Relaxed crystal structures

SrCu3Ge4O12 (Im-3), relaxed in r2SCAN+U:
{"group": "Im-3", "cell": {"a": 7.262}, "sites": [["Sr", "2a", 0, 0, 0], ["Cu", "6b", 0, 0.5, 0.5], ["Ge", "8c", 0.25, 0.25, 0.25], ["O", "24g", 0, 0.1875, 0.3033]]}
